Relaxed point defects in B4S4As3 (P-3)

Each is one defect in a periodic cell, named by the atoms that it adds and removes. Nearby atoms may have rearranged, and its site needn't be the most stable one. Unless it was free, the lattice is the bulk crystal's, which may come from another functional.

One interstitial H atom (As18B24HS24, charge +1), relaxed in HSE06:
67
Lattice="9.1742 5.2967 0 0 10.5935 0 0 0 12.1951" pbc="T T T"
B 0.064 0.117 0.826
B 1.592 2.766 0.829
B 4.648 2.769 0.829
B 0.061 5.411 0.824
B 3.123 5.414 0.825
B 6.177 5.413 0.826
B 1.59 8.062 0.825
B 4.65 8.062 0.831
B 7.707 8.062 0.826
B 3.116 10.708 0.834
B 6.184 10.71 0.833
B 7.709 13.359 0.829
S 1.587 1.004 1.65
S 0.06 3.648 1.647
S 6.177 3.649 1.647
S 3.119 3.651 1.648
S 1.587 6.295 1.633
S 4.647 6.299 1.648
S 7.704 6.295 1.637
S 0.062 8.947 1.647
S 3.117 8.943 1.65
S 6.179 8.945 1.65
S 4.648 11.595 1.646
S 7.708 11.597 1.648
H 4.903 12.035 4.434
As 1.83 3.149 5.345
As 4.898 4.937 5.324
As 1.852 6.717 5.287
As 7.934 10.213 5.333
As 1.853 10.27 5.317
As 7.952 13.769 5.33
As 7.953 6.707 5.366
As 4.925 8.501 5.353
As 4.911 12.042 5.954
As 0.82 1.4 6.747
As 6.926 4.936 6.726
As 0.823 4.969 6.688
As 3.882 6.725 6.683
As 0.842 8.489 6.667
As 6.947 8.472 6.76
As 3.784 10.104 6.847
As 7.173 11.982 6.842
As 3.746 3.382 6.853
S 0.063 1.884 10.507
S 3.123 1.88 10.508
S 1.596 4.529 10.506
S 4.653 4.53 10.502
S 7.713 4.53 10.507
S 0.064 7.178 10.503
S 3.122 7.181 10.507
S 6.18 7.177 10.504
S 1.597 9.829 10.502
S 4.655 9.827 10.516
S 7.708 9.828 10.502
S 6.178 12.477 10.512
B 0.065 0.118 11.323
B 1.59 2.766 11.325
B 4.648 2.767 11.326
B 0.061 5.412 11.32
B 3.123 5.414 11.322
B 6.178 5.412 11.322
B 1.591 8.064 11.322
B 4.65 8.06 11.327
B 7.706 8.064 11.323
B 3.121 10.709 11.329
B 6.181 10.711 11.329
B 7.71 13.36 11.325

One interstitial H atom (As18B24HS24, atomic moments summing to 0.5 μB), loosely relaxed in HSE06:
67
Lattice="9.1742 5.2967 0 0 10.5935 0 0 0 12.1951" pbc="T T T"
B 1.524 2.648 0.836
B 4.58 2.646 0.843
B 3.054 5.295 0.835
B 6.111 5.295 0.832
B 9.171 5.296 0.822
B 1.531 7.939 0.822
B 4.584 7.942 0.835
B 7.641 7.944 0.836
B 3.053 10.591 0.836
B 6.111 10.591 0.845
B 9.169 10.592 0.836
B 7.64 13.237 0.829
S 7.639 6.174 1.647
S 0.001 8.822 1.626
S 1.519 0.882 1.65
S 3.052 3.531 1.657
S 6.112 3.531 1.655
S 1.521 6.178 1.65
S 4.581 6.18 1.653
S 3.05 8.825 1.653
S 6.112 8.824 1.659
S 9.167 8.828 1.658
S 4.577 11.473 1.663
S 7.64 11.478 1.658
H 8.915 15.513 4.174
As 8.254 14.339 4.907
As 2.145 7.02 5.348
As 2.03 3.492 5.378
As 5.021 5.348 5.38
As 8.121 7.149 5.392
As 2.136 10.616 5.376
As 5.15 8.925 5.506
As 8.127 10.734 5.605
As 5.251 12.399 5.645
As 0.917 8.823 6.525
As 7.185 5.206 6.565
As 1.005 1.732 6.745
As 4.013 3.612 6.817
As 1.126 5.291 6.785
As 4.112 7.124 6.814
As 7.18 8.852 6.897
As 4.068 10.639 6.905
As 7.106 12.239 7.21
S 3.056 1.765 10.515
S 1.527 4.409 10.515
S 4.587 4.411 10.517
S 3.057 7.058 10.509
S 6.115 7.061 10.511
S 9.17 7.064 10.51
S 1.531 9.71 10.504
S 4.588 9.705 10.519
S 7.643 9.714 10.52
S 6.104 12.355 10.528
S 9.172 12.354 10.509
S 7.642 15.003 10.507
B 1.523 2.647 11.334
B 4.579 2.649 11.342
B 3.054 5.295 11.333
B 6.113 5.295 11.331
B 9.17 5.296 11.321
B 1.529 7.943 11.322
B 4.583 7.942 11.333
B 7.641 7.945 11.333
B 3.055 10.592 11.332
B 6.11 10.59 11.342
B 9.171 10.592 11.335
B 7.639 13.239 11.328

One interstitial H atom (As18B24HS24, charge -1), loosely relaxed in HSE06:
67
Lattice="9.1742 5.2967 0 0 10.5935 0 0 0 12.1951" pbc="T T T"
B 1.523 2.652 0.837
B 4.58 2.651 0.847
B 3.053 5.299 0.837
B 6.112 5.3 0.834
B 9.17 5.3 0.827
B 1.528 7.945 0.825
B 4.583 7.948 0.835
B 7.641 7.947 0.836
B 3.053 10.596 0.837
B 6.111 10.595 0.839
B 9.168 10.597 0.834
B 7.641 13.243 0.83
S 0 8.827 1.635
S 1.519 0.888 1.653
S 3.05 3.537 1.661
S 6.112 3.536 1.658
S 1.52 6.183 1.652
S 4.58 6.185 1.655
S 7.638 6.179 1.652
S 3.05 8.829 1.655
S 6.111 8.829 1.657
S 9.166 8.833 1.658
S 4.578 11.477 1.664
S 7.638 11.482 1.656
H 8.881 15.424 4.233
As 8.219 14.238 5.003
As 8.088 7.113 5.323
As 2.127 10.57 5.314
As 2.043 3.513 5.361
As 5.043 5.341 5.418
As 2.149 7.024 5.386
As 5.166 8.938 5.523
As 8.117 10.75 5.595
As 5.271 12.386 5.651
As 0.923 8.835 6.54
As 0.993 1.714 6.642
As 7.215 5.199 6.582
As 4.024 3.591 6.8
As 1.111 5.285 6.771
As 4.137 7.136 6.812
As 7.246 8.854 6.846
As 4.046 10.677 6.862
As 7.102 12.223 7.236
S 3.057 1.77 10.518
S 1.528 4.413 10.516
S 4.586 4.416 10.522
S 7.641 4.415 10.509
S 3.055 7.063 10.512
S 6.114 7.065 10.512
S 9.17 7.068 10.511
S 1.529 9.715 10.507
S 4.586 9.71 10.515
S 7.643 9.717 10.515
S 6.101 12.366 10.528
S 9.171 12.36 10.507
B 1.524 2.651 11.336
B 4.581 2.653 11.35
B 3.053 5.299 11.335
B 6.113 5.3 11.334
B 9.169 5.301 11.326
B 1.525 7.947 11.326
B 4.582 7.949 11.334
B 7.64 7.952 11.335
B 3.055 10.596 11.334
B 6.11 10.598 11.337
B 9.168 10.597 11.333
B 7.636 13.244 11.33
